Relaxed structures: Cmcm LaRh(010) on Fm-3m CaF2(111)

5 cells of LaRh(010) on 6 of CaF2(111), with [100] along [10-1]; the film is strained by −2.7% and −3.2% in the plane and +4.7% along its normal. The learned potential PET-MAD placed the film on the substrate, for up to three pairs of terminations. DFT then relaxed up to 6 Å on each side of the interface, with the rest of the substrate held and the rest of the film rigid, and the same atoms of each slab alone.

The interface (36 Ca, 72 F, 20 La and 20 Rh atoms), relaxed in r2SCAN+rVV10:
148
Lattice="3.8374 0 0 0 19.9395 0 0 0 43.2" pbc="T T F"
F 0.004 0.002 7.107
F 1.923 3.325 7.107
F 0.004 6.649 7.107
F 1.923 9.972 7.107
F 0.004 13.295 7.107
F 1.923 16.618 7.107
Ca 1.921 1.106 7.916
Ca 0.002 4.429 7.916
Ca 1.921 7.752 7.916
Ca 0.002 11.076 7.916
Ca 1.921 14.399 7.916
Ca 0.002 17.722 7.916
F 0.004 2.216 8.707
F 1.923 5.539 8.707
F 0.004 8.862 8.707
F 1.923 12.185 8.707
F 0.004 15.509 8.707
F 1.923 18.832 8.707
F 1.919 1.107 10.249
F 0 4.431 10.249
F 1.919 7.754 10.249
F 0 11.077 10.249
F 1.919 14.4 10.249
F 0 17.724 10.249
Ca 3.834 2.215 11.033
Ca 1.915 5.538 11.033
Ca 3.834 8.861 11.033
Ca 1.915 12.185 11.033
Ca 3.834 15.508 11.033
Ca 1.915 18.831 11.033
F 0 -0.002 11.822
F 1.919 3.322 11.822
F 0 6.645 11.822
F 1.919 9.968 11.822
F 0 13.291 11.822
F 1.919 16.615 11.822
F 0 2.216 13.393
F 1.919 5.539 13.393
F 0 8.862 13.393
F 1.919 12.185 13.393
F 0 15.508 13.393
F 1.919 18.832 13.393
Ca 0 0 14.176
Ca 1.919 3.323 14.176
Ca 0 6.646 14.176
Ca 1.919 9.97 14.176
Ca 0 13.293 14.176
Ca 1.919 16.616 14.176
F 1.919 1.108 14.959
F 0 4.431 14.959
F 1.919 7.754 14.959
F 0 11.077 14.959
F 1.919 14.401 14.959
F 0 17.724 14.959
F 0 0 16.526
F 1.919 3.323 16.526
F 0 6.646 16.526
F 1.919 9.97 16.526
F 0 13.293 16.526
F 1.919 16.616 16.526
Ca 1.919 1.108 17.309
Ca 0 4.431 17.309
Ca 1.919 7.754 17.309
Ca 0 11.077 17.309
Ca 1.919 14.401 17.309
Ca 0 17.724 17.309
F 0 2.216 18.093
F 1.919 5.539 18.093
F 0 8.862 18.093
F 1.919 12.185 18.093
F 0 15.508 18.093
F 1.919 18.832 18.093
F 0.001 11.048 19.643
F 1.91 14.403 19.619
F 3.836 17.759 19.639
F 1.922 1.131 19.693
F 0.001 4.435 19.718
F 1.921 7.731 19.687
Ca 1.916 12.161 20.387
Ca 3.824 15.517 20.358
Ca 1.926 18.846 20.43
Ca 3.836 2.226 20.508
Ca 1.922 5.55 20.526
Ca 0.003 8.859 20.485
F 3.828 13.298 21.107
F 1.903 16.625 21.135
F 1.926 9.96 21.234
F 1.915 3.327 21.343
F 0.003 6.67 21.33
F 0.013 19.927 21.273
F 3.816 15.527 22.626
F 1.885 12.203 22.661
F 1.936 18.747 22.782
F 0.008 2.147 22.893
F 1.908 5.585 22.914
F 0.03 8.972 22.861
Ca 0.042 13.373 23.391
Ca 1.844 16.532 23.445
Ca 1.856 10.126 23.626
Ca 0.088 19.794 23.618
Ca 1.837 3.26 23.712
Ca 0.083 6.724 23.707
F 1.991 14.368 24.143
F 2.067 0.936 24.444
F 3.678 11.36 24.389
F 3.709 17.479 24.384
F 3.691 4.456 24.462
F 2.094 7.973 24.472
La 2.95 12.59 26.918
La 3.089 16.708 26.947
La 2.755 0.758 27
La 3.032 4.672 26.998
La 2.83 8.588 26.977
Rh 1.149 10.615 27.61
Rh 0.948 14.642 27.578
Rh 1.053 2.719 27.664
Rh 0.886 6.65 27.654
Rh 1.011 18.689 27.662
Rh 1.01 12.642 29.58
Rh 1.04 16.642 29.609
Rh 0.975 0.719 29.679
Rh 1.018 4.687 29.685
Rh 0.997 8.656 29.65
La 2.925 14.643 30.215
La 2.928 2.695 30.317
La 2.909 6.676 30.31
La 2.946 10.662 30.258
La 2.926 18.637 30.278
La 1.007 0.694 32.964
La 1.007 4.682 32.964
La 1.007 8.67 32.964
La 1.007 12.658 32.964
La 1.007 16.646 32.964
Rh 2.928 2.686 33.517
Rh 2.928 6.674 33.517
Rh 2.928 10.662 33.517
Rh 2.928 14.65 33.517
Rh 2.928 18.638 33.517
Rh 2.921 0.692 35.603
Rh 2.921 4.68 35.603
Rh 2.921 8.668 35.603
Rh 2.921 12.656 35.603
Rh 2.921 16.644 35.603
La 1.008 2.689 36.202
La 1.008 6.677 36.202
La 1.008 10.665 36.202
La 1.008 14.652 36.202
La 1.008 18.64 36.202

The strained slab of Cmcm LaRh(010) alone (20 La and 20 Rh atoms), relaxed in r2SCAN+rVV10:
40
Lattice="3.8374 0 0 0 19.9395 0 0 0 22.4" pbc="T T F"
La 2.929 0.718 6.532
La 2.928 4.706 6.532
La 2.924 8.694 6.532
La 2.924 12.682 6.531
La 2.927 16.67 6.531
Rh 1.011 2.71 7.204
Rh 1.009 6.697 7.204
Rh 0.995 10.685 7.204
Rh 1.004 14.673 7.204
Rh 1.006 18.661 7.204
Rh 1.008 0.716 9.197
Rh 1.007 4.704 9.198
Rh 1.006 8.691 9.197
Rh 1.005 12.679 9.197
Rh 1.007 16.667 9.197
La 2.927 2.711 9.841
La 2.926 6.699 9.841
La 2.923 10.686 9.841
La 2.925 14.674 9.84
La 2.926 18.662 9.841
La 1.007 0.716 12.515
La 1.007 4.704 12.515
La 1.007 8.692 12.515
La 1.007 12.68 12.515
La 1.007 16.668 12.515
Rh 2.928 2.709 13.068
Rh 2.928 6.697 13.068
Rh 2.928 10.684 13.068
Rh 2.928 14.672 13.068
Rh 2.928 18.66 13.068
Rh 2.921 0.714 15.154
Rh 2.921 4.702 15.154
Rh 2.921 8.69 15.154
Rh 2.921 12.678 15.154
Rh 2.921 16.666 15.154
La 1.008 2.711 15.753
La 1.008 6.699 15.753
La 1.008 10.687 15.753
La 1.008 14.675 15.753
La 1.008 18.663 15.753
